Relaxed structures: F-43m AlP(110) on Pnma NdGaO3(100)

2 cells of AlP(110) on 1 of NdGaO3(100), with [001] along [001]; the film is strained by −0.2% and −0.7% in the plane and +0.4% along its normal. The learned potential PET-MAD placed the film on the substrate, for up to three pairs of terminations. DFT then relaxed up to 6 Å on each side of the interface, with the rest of the substrate held and the rest of the film rigid, and the same atoms of each slab alone.

The interface (20 Al, 14 Ga, 14 Nd, 42 O and 20 P atoms), relaxed in r2SCAN+rVV10:
110
Lattice="5.4229 0 0 0 7.7085 0 0 0 51.2" pbc="T T F"
O 3.695 0.085 6.635
O 3.692 3.769 6.635
Nd 2.808 5.783 7.422
O 0.37 1.927 7.465
O 5.293 5.778 7.59
Ga 5.269 0.076 7.682
Nd 2.745 1.929 7.731
Ga 5.268 3.779 7.681
O 1.51 4.078 8.748
O 1.508 7.485 8.745
O 4.273 0.235 9.308
O 4.271 3.616 9.307
Nd 0.085 5.78 10.146
O 2.347 1.927 10.325
Ga 2.688 0.025 10.396
Ga 2.687 3.83 10.396
O 3.027 5.781 10.392
Nd 5.381 1.927 10.634
O 1.156 4.146 11.597
O 1.156 7.415 11.597
O 3.857 0.33 12.029
O 3.857 3.524 12.029
Nd 2.655 5.781 12.945
O 0.434 1.927 13.095
Ga 0 0 13.189
Ga 0 3.854 13.189
O 4.989 5.781 13.284
Nd 2.768 1.927 13.433
O 1.566 4.184 14.349
O 1.566 7.379 14.349
O 4.277 0.33 14.781
O 4.277 3.524 14.781
Nd 0.056 5.781 15.697
O 2.278 1.927 15.846
Ga 2.712 0 15.941
Ga 2.712 3.854 15.941
O 3.145 5.781 16.035
Nd 5.367 1.927 16.184
O 1.146 4.184 17.1
O 1.146 7.379 17.1
O 3.857 0.33 17.532
O 3.857 3.524 17.532
Nd 2.655 5.781 18.448
O 0.434 1.927 18.597
Ga 0 0 18.692
Ga 0 3.854 18.692
O 4.989 5.781 18.786
Nd 2.768 1.927 18.936
O 1.566 4.184 19.852
O 1.566 7.379 19.852
O 4.277 0.3 20.313
O 4.277 3.554 20.313
Nd 0.053 5.781 21.209
O 2.358 1.927 21.324
Ga 2.723 3.869 21.465
Ga 2.723 7.694 21.465
Nd 0.026 1.927 21.59
O 3.11 5.781 21.582
O 1.116 4.097 22.497
O 1.116 7.465 22.497
O 3.683 0.288 23.257
O 3.683 3.566 23.257
O 5.018 5.781 23.811
O 0.308 1.927 23.909
Ga 5.414 3.905 24.009
Ga 5.414 7.658 24.009
Nd 2.651 5.781 24.098
Nd 2.568 1.927 24.568
O 1.337 4.007 25.354
O 1.338 7.555 25.354
P 4.487 1.926 26.81
P 4.309 5.781 26.763
Al 0.38 3.947 26.908
Al 0.38 7.614 26.908
Al 3.155 1.927 28.765
P 1.771 3.854 28.799
Al 3.137 5.78 28.79
P 1.772 7.707 28.799
Al 0.416 0.004 30.739
P 4.469 1.926 30.736
Al 0.415 3.849 30.74
P 4.48 5.781 30.739
Al 3.128 1.926 32.681
P 1.767 3.853 32.681
Al 3.128 5.78 32.681
P 1.767 7.707 32.681
P 4.479 1.926 34.621
Al 0.416 3.853 34.621
P 4.479 5.78 34.621
Al 0.416 7.707 34.621
Al 3.128 1.926 36.561
P 1.767 3.853 36.561
Al 3.128 5.78 36.561
P 1.767 7.707 36.561
P 4.479 1.926 38.501
Al 0.416 3.853 38.501
P 4.479 5.78 38.501
Al 0.416 7.707 38.501
Al 3.111 1.928 40.415
Al 3.111 5.782 40.415
P 1.742 0.001 40.456
P 1.742 3.855 40.456
P 4.476 1.925 42.359
P 4.476 5.78 42.359
Al 0.417 3.852 42.455
Al 0.417 7.706 42.455
Al 2.717 1.927 43.881
Al 2.717 5.782 43.881
P 1.613 3.853 44.491
P 1.613 7.707 44.491

The strained slab of F-43m AlP(110) alone (20 Al and 20 P atoms), relaxed in r2SCAN+rVV10:
40
Lattice="5.4229 0 0 0 7.7085 0 0 0 32" pbc="T T F"
P 4.34 1.924 7.081
P 4.34 5.778 7.08
Al 0.032 3.851 7.692
Al 0.031 7.705 7.692
Al 3.149 1.923 9.121
Al 3.149 5.778 9.121
P 1.782 3.85 9.223
P 1.782 7.705 9.223
P 4.463 1.923 11.127
P 4.462 5.777 11.127
Al 0.414 3.851 11.17
Al 0.414 7.704 11.17
Al 3.139 1.922 13.091
P 1.778 3.85 13.091
Al 3.139 5.777 13.091
P 1.778 7.704 13.091
P 4.489 1.923 15.032
Al 0.427 3.85 15.032
P 4.489 5.777 15.032
Al 0.427 7.704 15.032
Al 3.139 1.922 16.972
P 1.778 3.85 16.972
Al 3.139 5.777 16.972
P 1.778 7.704 16.972
P 4.489 1.923 18.912
Al 0.427 3.85 18.912
P 4.489 5.777 18.912
Al 0.427 7.704 18.912
Al 3.122 1.925 20.825
Al 3.122 5.779 20.825
P 1.753 3.852 20.867
P 1.753 7.706 20.867
P 4.487 1.922 22.77
P 4.487 5.777 22.77
Al 0.427 3.849 22.866
Al 0.427 7.703 22.866
Al 2.728 1.924 24.292
Al 2.728 5.779 24.292
P 1.624 3.849 24.902
P 1.624 7.704 24.902

The interface (20 Al, 14 Ga, 14 Nd, 42 O and 20 P atoms), relaxed in r2SCAN+rVV10:
110
Lattice="5.4229 0 0 0 7.7085 0 0 0 51.2" pbc="T T F"
O 1.984 3.812 6.592
O 3.697 0.007 6.672
O 5.233 5.607 7.544
O 0.142 1.932 7.572
Ga 0.359 3.797 7.588
Nd 2.819 5.686 7.634
Ga 5.248 0.01 7.692
Nd 2.759 1.866 7.737
O 1.468 7.464 8.652
O 4.043 3.631 9.088
O 1.304 4.028 9.186
O 4.267 0.162 9.349
Nd 0.033 5.751 10.247
O 2.339 1.871 10.344
O 2.999 5.784 10.446
Ga 2.711 0.015 10.488
Ga 2.691 3.796 10.47
Nd 5.378 1.989 10.553
O 1.136 7.416 11.606
O 1.176 4.145 11.727
O 3.857 0.33 12.064
O 3.857 3.524 12.064
Nd 2.655 5.781 12.98
O 0.434 1.927 13.129
Ga 0 0 13.224
Ga 0 3.854 13.224
O 4.989 5.781 13.318
Nd 2.768 1.927 13.467
O 1.566 4.184 14.384
O 1.566 7.379 14.384
O 4.277 0.33 14.815
O 4.277 3.524 14.815
Nd 0.056 5.781 15.731
O 2.278 1.927 15.88
Ga 2.712 0 15.975
Ga 2.712 3.854 15.975
O 3.145 5.781 16.069
Nd 5.367 1.927 16.219
O 1.146 4.184 17.135
O 1.146 7.379 17.135
O 3.857 0.33 17.566
O 3.857 3.524 17.566
Nd 2.655 5.781 18.482
O 0.434 1.927 18.632
Ga 0 0 18.726
Ga 0 3.854 18.726
O 4.989 5.781 18.821
Nd 2.768 1.927 18.97
O 1.566 4.184 19.886
O 1.566 7.379 19.886
O 4.28 0.321 20.321
O 4.28 3.533 20.321
Nd 0.062 5.781 21.284
O 2.344 1.927 21.413
Ga 2.729 3.878 21.453
O 3.128 5.781 21.545
Ga 2.729 7.685 21.453
Nd 5.38 1.927 21.691
O 1.177 4.089 22.585
O 1.178 7.473 22.585
O 3.834 0.26 23.142
O 3.834 3.594 23.142
O 5.07 5.781 23.942
O 0.241 1.927 24.048
Nd 2.68 5.781 24.028
Nd 2.562 1.927 24.247
Ga 0.038 3.914 24.157
Ga 0.038 7.648 24.157
O 1.527 4.003 25.302
O 1.527 7.559 25.301
P 3.542 1.926 26.876
P 3.632 5.78 26.866
Al 2.206 3.92 26.971
Al 2.206 7.641 26.97
Al 4.851 1.926 28.826
P 0.781 3.853 28.838
Al 4.855 5.78 28.843
P 0.781 7.708 28.838
Al 2.142 0.002 30.778
P 3.509 1.926 30.776
Al 2.142 3.85 30.778
P 3.501 5.78 30.782
Al 4.853 1.926 32.72
P 0.791 3.853 32.72
Al 4.853 5.78 32.72
P 0.791 7.707 32.72
P 3.502 1.926 34.66
Al 2.142 3.853 34.66
P 3.502 5.78 34.66
Al 2.142 7.707 34.66
Al 4.853 1.926 36.6
P 0.791 3.853 36.6
Al 4.853 5.78 36.6
P 0.791 7.707 36.6
P 3.502 1.926 38.541
Al 2.142 3.853 38.541
P 3.502 5.78 38.541
Al 2.142 7.707 38.541
P 0.816 0.001 40.495
Al 4.87 1.928 40.454
P 0.816 3.855 40.495
Al 4.87 5.782 40.454
P 3.505 1.926 42.399
P 3.505 5.78 42.399
Al 2.142 3.852 42.494
Al 2.142 7.706 42.494
Al 5.264 1.927 43.92
Al 5.264 5.782 43.92
P 0.945 3.853 44.53
P 0.945 7.707 44.53
